Relaxed structures from a DFT study of Si2Cl6 adsorbed on Mo(110), with half a layer of O in threefold hollows (2×1)

They can include metastable forms and reference structures, such as a clean host or a free molecule. Learned potentials proposed many of the starting structures, and made any amorphous part.

A slab (Cl6Mo64O8Si2), relaxed in r2SCAN+rVV10 with the first 32 atoms held:
80
Lattice="10.8912 0 0 -3.6304 10.2683 0 0 0 29" pbc="T T F"
Mo 0.908 1.284 5
Mo 3.63 1.284 5
Mo 6.353 1.284 5
Mo 9.076 1.284 5
Mo 0 3.851 5
Mo 2.723 3.851 5
Mo 5.446 3.851 5
Mo 8.168 3.851 5
Mo -0.908 6.418 5
Mo 1.815 6.418 5
Mo 4.538 6.418 5
Mo 7.261 6.418 5
Mo -1.815 8.985 5
Mo 0.908 8.985 5
Mo 3.63 8.985 5
Mo 6.353 8.985 5
Mo 0 0 7.223
Mo 2.723 0 7.223
Mo 5.446 0 7.223
Mo 8.168 0 7.223
Mo -0.908 2.567 7.223
Mo 1.815 2.567 7.223
Mo 4.538 2.567 7.223
Mo 7.261 2.567 7.223
Mo -1.815 5.134 7.223
Mo 0.908 5.134 7.223
Mo 3.63 5.134 7.223
Mo 6.353 5.134 7.223
Mo -2.723 7.701 7.223
Mo 0 7.701 7.223
Mo 2.723 7.701 7.223
Mo 5.446 7.701 7.223
Mo 3.612 1.298 9.429
Mo 9.058 1.296 9.431
Mo 2.704 3.867 9.426
Mo 8.149 3.863 9.427
Mo 1.796 6.432 9.431
Mo 7.241 6.433 9.43
Mo 0.888 8.999 9.433
Mo 6.336 8.997 9.433
Mo 0.901 1.29 9.483
Mo 6.348 1.29 9.485
Mo -0.006 3.858 9.482
Mo 5.441 3.859 9.483
Mo -0.913 6.427 9.483
Mo 4.532 6.426 9.486
Mo -1.819 8.991 9.492
Mo 3.624 8.992 9.487
Mo 5.338 0.082 11.63
Mo 10.778 0.073 11.636
Mo 9.876 2.645 11.631
Mo 4.429 2.652 11.624
Mo 3.522 5.217 11.634
Mo 8.963 5.204 11.618
Mo 2.611 7.781 11.634
Mo 8.051 7.771 11.643
Mo 1.836 2.545 11.688
Mo 7.28 2.535 11.699
Mo 0.926 5.106 11.692
Mo 6.368 5.101 11.694
Mo 0.015 7.674 11.701
Mo 5.464 7.669 11.699
Mo -0.885 10.244 11.701
Mo 4.558 10.236 11.701
O 1.305 0.936 12.794
O 6.751 0.913 12.814
O 0.398 3.483 12.808
O 5.842 3.478 12.811
O -0.518 6.033 12.797
O 4.938 6.048 12.816
O -1.417 8.623 12.831
O 4.028 8.613 12.815
Cl 3.599 0.513 15.02
Cl 7.958 6.628 14.997
Cl 0.844 7.586 15.223
Cl 7.058 9.818 15.223
Si -2.63 8.376 16.009
Si -0.354 9.028 16.017
Cl 7.705 8.066 17.942
Cl 0.196 9.321 17.954

A slab (Cl6Mo64O8Si2), relaxed in r2SCAN+rVV10 with the first 32 atoms held:
80
Lattice="10.8912 0 0 -3.6304 10.2683 0 0 0 29" pbc="T T F"
Mo 0.908 1.284 5
Mo 3.63 1.284 5
Mo 6.353 1.284 5
Mo 9.076 1.284 5
Mo 0 3.851 5
Mo 2.723 3.851 5
Mo 5.446 3.851 5
Mo 8.168 3.851 5
Mo -0.908 6.418 5
Mo 1.815 6.418 5
Mo 4.538 6.418 5
Mo 7.261 6.418 5
Mo -1.815 8.985 5
Mo 0.908 8.985 5
Mo 3.63 8.985 5
Mo 6.353 8.985 5
Mo 0 0 7.223
Mo 2.723 0 7.223
Mo 5.446 0 7.223
Mo 8.168 0 7.223
Mo -0.908 2.567 7.223
Mo 1.815 2.567 7.223
Mo 4.538 2.567 7.223
Mo 7.261 2.567 7.223
Mo -1.815 5.134 7.223
Mo 0.908 5.134 7.223
Mo 3.63 5.134 7.223
Mo 6.353 5.134 7.223
Mo -2.723 7.701 7.223
Mo 0 7.701 7.223
Mo 2.723 7.701 7.223
Mo 5.446 7.701 7.223
Mo 3.611 1.296 9.427
Mo 9.057 1.301 9.426
Mo 2.703 3.866 9.43
Mo 8.149 3.865 9.431
Mo 1.798 6.43 9.433
Mo 7.241 6.432 9.433
Mo 0.889 8.998 9.431
Mo 6.334 9 9.428
Mo 0.903 1.292 9.483
Mo 6.347 1.291 9.482
Mo -0.006 3.86 9.486
Mo 5.441 3.86 9.483
Mo -0.914 6.425 9.487
Mo 4.534 6.424 9.492
Mo -1.821 8.991 9.485
Mo 3.624 8.992 9.482
Mo 5.338 0.079 11.631
Mo 10.782 0.085 11.624
Mo 4.425 2.638 11.618
Mo 9.875 2.65 11.634
Mo 3.513 5.204 11.643
Mo 8.965 5.215 11.633
Mo 2.609 7.775 11.636
Mo 8.061 7.784 11.63
Mo 1.83 2.534 11.694
Mo 7.28 2.539 11.692
Mo 0.927 5.102 11.699
Mo 6.368 5.108 11.702
Mo 0.019 7.669 11.7
Mo 5.468 7.678 11.7
Mo -0.888 10.236 11.699
Mo 4.559 10.248 11.687
O 1.304 0.911 12.811
O 6.751 0.916 12.807
O 0.4 3.481 12.816
O 5.836 3.467 12.797
O -0.51 6.047 12.815
O 4.935 6.059 12.831
O -1.418 8.614 12.814
O 4.028 8.639 12.792
Cl 3.435 4.065 15.006
Cl 6.303 8.257 15.019
Cl 7.208 5.068 15.191
Cl 2.51 7.25 15.204
Si 3.728 5.824 16.001
Si 5.999 6.492 16.002
Cl 3.176 5.531 17.937
Cl 6.558 6.773 17.938

A slab (Cl6Mo64O8Si2), relaxed in r2SCAN+rVV10 with the first 32 atoms held:
80
Lattice="10.8912 0 0 -3.6304 10.2683 0 0 0 29" pbc="T T F"
Mo 0.908 1.284 5
Mo 3.63 1.284 5
Mo 6.353 1.284 5
Mo 9.076 1.284 5
Mo 0 3.851 5
Mo 2.723 3.851 5
Mo 5.446 3.851 5
Mo 8.168 3.851 5
Mo -0.908 6.418 5
Mo 1.815 6.418 5
Mo 4.538 6.418 5
Mo 7.261 6.418 5
Mo -1.815 8.985 5
Mo 0.908 8.985 5
Mo 3.63 8.985 5
Mo 6.353 8.985 5
Mo 0 0 7.223
Mo 2.723 0 7.223
Mo 5.446 0 7.223
Mo 8.168 0 7.223
Mo -0.908 2.567 7.223
Mo 1.815 2.567 7.223
Mo 4.538 2.567 7.223
Mo 7.261 2.567 7.223
Mo -1.815 5.134 7.223
Mo 0.908 5.134 7.223
Mo 3.63 5.134 7.223
Mo 6.353 5.134 7.223
Mo -2.723 7.701 7.223
Mo 0 7.701 7.223
Mo 2.723 7.701 7.223
Mo 5.446 7.701 7.223
Mo 3.614 1.296 9.433
Mo 9.057 1.299 9.429
Mo 2.704 3.865 9.43
Mo 8.149 3.868 9.427
Mo 1.796 6.429 9.428
Mo 7.241 6.433 9.431
Mo 0.89 9.001 9.432
Mo 6.334 8.998 9.43
Mo 0.902 1.291 9.484
Mo 6.347 1.289 9.489
Mo -0.006 3.858 9.483
Mo 5.439 3.859 9.483
Mo -0.912 6.426 9.484
Mo 4.532 6.426 9.486
Mo -1.822 8.993 9.485
Mo 3.625 8.995 9.485
Mo 10.78 0.077 11.628
Mo 4.429 2.647 11.629
Mo 9.874 2.656 11.623
Mo 3.52 5.213 11.634
Mo 8.965 5.215 11.632
Mo 2.608 7.771 11.622
Mo 8.055 7.78 11.634
Mo 5.326 0.071 11.654
Mo 1.835 2.536 11.7
Mo 7.28 2.544 11.692
Mo 0.926 5.102 11.698
Mo 6.37 5.109 11.697
Mo 0.013 7.666 11.688
Mo 5.46 7.672 11.698
Mo -0.894 10.237 11.694
Mo 4.558 10.245 11.696
O 1.305 0.912 12.811
O 6.766 0.932 12.811
O 0.396 3.478 12.812
O 5.842 3.486 12.808
O -0.512 6.046 12.811
O 4.932 6.048 12.816
O -1.415 8.613 12.812
O 4.015 8.614 12.806
Cl 1.188 9.457 14.782
Cl 9.406 0.383 14.862
Cl 5.943 2.164 15.805
Cl 4.641 7.662 15.846
Si 5.99 0.17 16.155
Si 4.572 9.656 16.194
Cl 1.56 10.033 17.982
Cl 5.292 10.057 18.055

A slab (Cl6Mo64O8Si2), relaxed in r2SCAN+rVV10 with the first 32 atoms held:
80
Lattice="10.8912 0 0 -3.6304 10.2683 0 0 0 29" pbc="T T F"
Mo 0.908 1.284 5
Mo 3.63 1.284 5
Mo 6.353 1.284 5
Mo 9.076 1.284 5
Mo 0 3.851 5
Mo 2.723 3.851 5
Mo 5.446 3.851 5
Mo 8.168 3.851 5
Mo -0.908 6.418 5
Mo 1.815 6.418 5
Mo 4.538 6.418 5
Mo 7.261 6.418 5
Mo -1.815 8.985 5
Mo 0.908 8.985 5
Mo 3.63 8.985 5
Mo 6.353 8.985 5
Mo 0 0 7.223
Mo 2.723 0 7.223
Mo 5.446 0 7.223
Mo 8.168 0 7.223
Mo -0.908 2.567 7.223
Mo 1.815 2.567 7.223
Mo 4.538 2.567 7.223
Mo 7.261 2.567 7.223
Mo -1.815 5.134 7.223
Mo 0.908 5.134 7.223
Mo 3.63 5.134 7.223
Mo 6.353 5.134 7.223
Mo -2.723 7.701 7.223
Mo 0 7.701 7.223
Mo 2.723 7.701 7.223
Mo 5.446 7.701 7.223
Mo 3.613 1.29 9.4
Mo 9.052 1.315 9.437
Mo 2.7 3.868 9.414
Mo 1.791 6.444 9.44
Mo 7.246 6.422 9.418
Mo 0.902 8.993 9.438
Mo 6.347 8.988 9.43
Mo 0.885 1.309 9.472
Mo 6.343 1.289 9.45
Mo 5.437 3.835 9.451
Mo -0.007 3.882 9.507
Mo 8.174 3.859 9.48
Mo -0.918 6.423 9.477
Mo 4.53 6.415 9.467
Mo -1.81 8.99 9.467
Mo 3.632 8.991 9.491
Mo 5.305 0.11 11.638
Mo 10.772 0.132 11.594
Mo 4.444 2.626 11.589
Mo 3.513 5.243 11.605
Mo -0.942 10.264 11.634
Mo 7.276 2.534 11.748
Mo 1.834 2.57 11.666
Mo 9.909 2.565 11.748
Mo 0.933 5.12 11.709
Mo 6.371 5.079 11.704
Mo 8.936 5.258 11.664
Mo 0.012 7.713 11.723
Mo 2.682 7.73 11.682
Mo 5.501 7.694 11.695
Mo 8.104 7.736 11.655
Mo 4.533 10.232 11.652
O 1.321 0.942 12.785
O 6.755 0.862 12.803
O 5.76 3.412 12.816
O 0.495 3.51 12.834
O 4.909 6.007 12.79
O 4.143 8.624 12.805
O -1.389 8.68 12.796
O -0.3 6.067 13.167
Cl 1.455 8.646 13.596
Cl 8.693 2.761 13.853
Si 7.605 5.689 14.001
Cl 6.929 7.81 14.038
Si -1.031 5.991 14.663
Cl 6.582 4.912 15.6
Cl -0.133 4.556 15.782
Cl -0.854 7.708 15.752

A slab (Cl6Mo64O8Si2), relaxed in rev-vdW-DF2 with the first 32 atoms held:
80
Lattice="10.9054 0 0 -3.6351 10.2817 0 0 0 29.0377" pbc="T T F"
Mo 0.909 1.286 5.007
Mo 3.635 1.286 5.007
Mo 6.361 1.286 5.007
Mo 9.088 1.286 5.007
Mo 0 3.856 5.007
Mo 2.727 3.856 5.007
Mo 5.453 3.856 5.007
Mo 8.179 3.856 5.007
Mo -0.909 6.426 5.007
Mo 1.817 6.426 5.007
Mo 4.544 6.426 5.007
Mo 7.27 6.426 5.007
Mo -1.817 8.997 5.007
Mo 0.909 8.997 5.007
Mo 3.635 8.997 5.007
Mo 6.361 8.997 5.007
Mo 0 0 7.232
Mo 2.727 0 7.232
Mo 5.453 0 7.232
Mo 8.179 0 7.232
Mo -0.909 2.57 7.232
Mo 1.817 2.57 7.232
Mo 4.544 2.57 7.232
Mo 7.27 2.57 7.232
Mo -1.817 5.141 7.232
Mo 0.909 5.141 7.232
Mo 3.635 5.141 7.232
Mo 6.361 5.141 7.232
Mo -2.727 7.711 7.232
Mo 0 7.711 7.232
Mo 2.727 7.711 7.232
Mo 5.453 7.711 7.232
Mo 3.614 1.298 9.439
Mo 9.068 1.302 9.438
Mo 2.705 3.871 9.441
Mo 8.158 3.871 9.441
Mo 1.798 6.44 9.443
Mo 7.249 6.441 9.443
Mo 0.889 9.01 9.442
Mo 6.341 9.012 9.44
Mo 0.902 1.294 9.496
Mo 6.354 1.293 9.494
Mo -0.008 3.864 9.498
Mo 5.446 3.865 9.495
Mo -0.917 6.434 9.498
Mo 4.538 6.432 9.503
Mo -1.825 9.003 9.497
Mo 3.627 9.003 9.495
Mo 5.34 0.085 11.647
Mo 10.793 0.091 11.641
Mo 4.427 2.649 11.635
Mo 9.884 2.659 11.649
Mo 8.972 5.228 11.649
Mo 8.067 7.8 11.646
Mo 1.824 2.545 11.704
Mo 7.281 2.549 11.703
Mo 0.918 5.116 11.709
Mo 6.368 5.12 11.709
Mo 3.515 5.219 11.657
Mo 0.01 7.686 11.71
Mo 5.465 7.693 11.709
Mo 2.61 7.792 11.65
Mo -0.898 10.257 11.71
Mo 4.556 10.265 11.699
O 1.309 0.917 12.836
O 6.763 0.921 12.833
O 0.402 3.49 12.839
O 5.848 3.478 12.823
O -0.509 6.059 12.838
O -1.417 8.63 12.838
O 4.036 8.649 12.82
O 4.946 6.068 12.85
Cl 3.383 4.066 15.048
Cl 6.281 8.246 15.144
Cl 7.169 5.028 15.337
Cl 2.471 7.273 15.286
Si 3.67 5.816 16.09
Si 5.955 6.475 16.133
Cl 3.071 5.487 18.021
Cl 6.483 6.755 18.093

A slab (Cl6Mo64O8Si2), relaxed in vdW-DF2 with the first 32 atoms held:
80
Lattice="11.1831 0 0 -3.7277 10.5435 0 0 0 29.7772" pbc="T T F"
Mo 0.932 1.318 5.134
Mo 3.727 1.318 5.134
Mo 6.523 1.318 5.134
Mo 9.319 1.318 5.134
Mo 0 3.954 5.134
Mo 2.796 3.954 5.134
Mo 5.592 3.954 5.134
Mo 8.387 3.954 5.134
Mo -0.932 6.59 5.134
Mo 1.864 6.59 5.134
Mo 4.66 6.59 5.134
Mo 7.456 6.59 5.134
Mo -1.864 9.226 5.134
Mo 0.932 9.226 5.134
Mo 3.727 9.226 5.134
Mo 6.523 9.226 5.134
Mo 0 0 7.417
Mo 2.796 0 7.417
Mo 5.592 0 7.417
Mo 8.387 0 7.417
Mo -0.932 2.636 7.417
Mo 1.864 2.636 7.417
Mo 4.66 2.636 7.417
Mo 7.456 2.636 7.417
Mo -1.864 5.272 7.417
Mo 0.932 5.272 7.417
Mo 3.727 5.272 7.417
Mo 6.523 5.272 7.417
Mo -2.796 7.907 7.417
Mo 0 7.907 7.417
Mo 2.796 7.907 7.417
Mo 5.592 7.907 7.417
Mo 0.929 1.326 9.74
Mo 3.706 1.333 9.681
Mo 6.52 1.326 9.739
Mo 9.299 1.336 9.681
Mo -0.003 3.962 9.741
Mo 2.775 3.971 9.683
Mo 5.589 3.963 9.738
Mo 8.367 3.97 9.683
Mo -0.936 6.597 9.741
Mo 1.843 6.605 9.683
Mo 4.658 6.597 9.743
Mo 7.435 6.606 9.683
Mo -1.867 9.233 9.74
Mo 0.911 9.242 9.683
Mo 3.724 9.233 9.738
Mo 6.503 9.243 9.681
Mo 5.461 0.086 11.947
Mo 11.053 0.09 11.941
Mo 4.528 2.716 11.938
Mo 10.122 2.724 11.948
Mo 3.594 5.355 11.948
Mo 9.188 5.359 11.946
Mo 2.663 7.99 11.946
Mo 8.258 7.996 11.943
Mo 1.895 2.597 12.012
Mo 7.488 2.599 12.01
Mo 0.965 5.233 12.015
Mo 6.553 5.236 12.012
Mo 0.033 7.869 12.015
Mo 5.625 7.872 12.011
Mo -0.899 10.505 12.015
Mo 4.693 10.51 12.007
O 1.341 0.927 13.133
O 6.933 0.93 13.132
O 0.411 3.565 13.136
O 5.998 3.557 13.123
O -0.523 6.2 13.135
O 5.071 6.205 13.145
O -1.456 8.836 13.134
O 4.138 8.848 13.121
Cl 6.477 8.427 15.644
Cl 3.647 4.163 15.664
Cl 7.414 5.18 15.775
Cl 2.709 7.41 15.83
Si 3.918 5.955 16.675
Si 6.22 6.631 16.654
Cl 3.335 5.675 18.642
Cl 6.852 6.902 18.607

A slab (Cl6Mo64O8Si2), relaxed in rev-vdW-DF2 with the first 32 atoms held:
80
Lattice="10.9054 0 0 -3.6351 10.2817 0 0 0 29.0377" pbc="T T F"
Mo 0.909 1.286 5.007
Mo 3.635 1.286 5.007
Mo 6.361 1.286 5.007
Mo 9.088 1.286 5.007
Mo 0 3.856 5.007
Mo 2.727 3.856 5.007
Mo 5.453 3.856 5.007
Mo 8.179 3.856 5.007
Mo -0.909 6.426 5.007
Mo 1.817 6.426 5.007
Mo 4.544 6.426 5.007
Mo 7.27 6.426 5.007
Mo -1.817 8.997 5.007
Mo 0.909 8.997 5.007
Mo 3.635 8.997 5.007
Mo 6.361 8.997 5.007
Mo 0 0 7.232
Mo 2.727 0 7.232
Mo 5.453 0 7.232
Mo 8.179 0 7.232
Mo -0.909 2.57 7.232
Mo 1.817 2.57 7.232
Mo 4.544 2.57 7.232
Mo 7.27 2.57 7.232
Mo -1.817 5.141 7.232
Mo 0.909 5.141 7.232
Mo 3.635 5.141 7.232
Mo 6.361 5.141 7.232
Mo -2.727 7.711 7.232
Mo 0 7.711 7.232
Mo 2.727 7.711 7.232
Mo 5.453 7.711 7.232
Mo 9.074 1.297 9.429
Mo 2.716 3.867 9.434
Mo 8.165 3.886 9.443
Mo 1.802 6.432 9.413
Mo 0.888 9.018 9.43
Mo 0.91 1.294 9.487
Mo 3.633 1.304 9.471
Mo 6.339 1.306 9.502
Mo -0.006 3.86 9.486
Mo 5.454 3.878 9.496
Mo -0.921 6.44 9.491
Mo 4.54 6.426 9.484
Mo 7.236 6.455 9.451
Mo -1.832 9.001 9.494
Mo 3.63 9.002 9.479
Mo 6.357 9 9.459
Mo 9.881 2.636 11.641
Mo 3.495 5.208 11.593
Mo 2.61 7.833 11.582
Mo 4.516 10.262 11.628
Mo 5.401 0.031 11.695
Mo 10.754 0.105 11.678
Mo 1.778 2.546 11.675
Mo 7.287 2.563 11.685
Mo 4.386 2.672 11.696
Mo 0.935 5.097 11.697
Mo 6.364 5.122 11.698
Mo 8.969 5.274 11.656
Mo 0.048 7.684 11.667
Mo 8.122 7.748 11.686
Mo -0.932 10.274 11.695
Mo 5.422 7.722 11.774
O 6.896 0.938 12.827
O 1.3 0.954 12.832
O 0.367 3.486 12.829
O 5.927 3.51 12.839
O -0.463 6.04 12.823
O -1.281 8.585 12.834
O 4.989 5.96 13.104
O 3.958 8.559 13.161
Cl 4.165 0.927 13.645
Cl 6.923 8.62 13.66
Si 4.7 6.035 14.75
Si 3.744 8.18 14.774
Cl 3.375 4.551 15.248
Cl 1.734 8.088 15.18
Cl 6.441 5.773 15.781
Cl 4.579 9.597 15.981

A slab (Cl6Mo64O8Si2), relaxed in vdW-DF2 with the first 32 atoms held:
80
Lattice="11.1831 0 0 -3.7277 10.5435 0 0 0 29.7772" pbc="T T F"
Mo 0.932 1.318 5.134
Mo 3.727 1.318 5.134
Mo 6.523 1.318 5.134
Mo 9.319 1.318 5.134
Mo 0 3.954 5.134
Mo 2.796 3.954 5.134
Mo 5.592 3.954 5.134
Mo 8.387 3.954 5.134
Mo -0.932 6.59 5.134
Mo 1.864 6.59 5.134
Mo 4.66 6.59 5.134
Mo 7.456 6.59 5.134
Mo -1.864 9.226 5.134
Mo 0.932 9.226 5.134
Mo 3.727 9.226 5.134
Mo 6.523 9.226 5.134
Mo 0 0 7.417
Mo 2.796 0 7.417
Mo 5.592 0 7.417
Mo 8.387 0 7.417
Mo -0.932 2.636 7.417
Mo 1.864 2.636 7.417
Mo 4.66 2.636 7.417
Mo 7.456 2.636 7.417
Mo -1.864 5.272 7.417
Mo 0.932 5.272 7.417
Mo 3.727 5.272 7.417
Mo 6.523 5.272 7.417
Mo -2.796 7.907 7.417
Mo 0 7.907 7.417
Mo 2.796 7.907 7.417
Mo 5.592 7.907 7.417
Mo 0.938 1.326 9.73
Mo 3.734 1.336 9.719
Mo 6.493 1.346 9.735
Mo 9.304 1.322 9.672
Mo -0.006 3.952 9.727
Mo 2.787 3.961 9.674
Mo 5.594 3.977 9.743
Mo 8.374 3.99 9.69
Mo -0.948 6.61 9.734
Mo 1.844 6.593 9.653
Mo 4.649 6.591 9.736
Mo 7.407 6.627 9.702
Mo -1.871 9.23 9.743
Mo 0.918 9.245 9.671
Mo 3.723 9.218 9.722
Mo 6.533 9.216 9.694
Mo 8.414 0.01 11.839
Mo 10.147 2.711 11.937
Mo 3.577 5.322 11.881
Mo 2.665 8.035 11.901
Mo 11.043 0.121 11.953
Mo 1.858 2.6 11.978
Mo 4.49 2.728 11.999
Mo 7.51 2.653 11.976
Mo 0.982 5.216 11.997
Mo 6.529 5.253 12.011
Mo 9.175 5.438 11.952
Mo 0.063 7.866 11.965
Mo 8.293 7.933 12.001
Mo -0.92 10.523 11.984
Mo 1.842 10.541 11.996
Mo 5.517 7.927 12.132
O 7.136 0.932 13.08
O 1.36 0.966 13.121
O 0.386 3.565 13.13
O 6.097 3.579 13.132
O -0.473 6.174 13.115
O -1.322 8.785 13.116
O 5.091 6.034 13.472
O 3.871 8.526 13.644
Cl 4.345 0.897 14.046
Cl 7.07 8.836 14.057
Si 4.845 6.031 15.141
Si 3.733 8.117 15.247
Cl 3.618 4.432 15.648
Cl 1.725 7.906 15.736
Cl 6.655 5.834 16.119
Cl 4.556 9.559 16.476
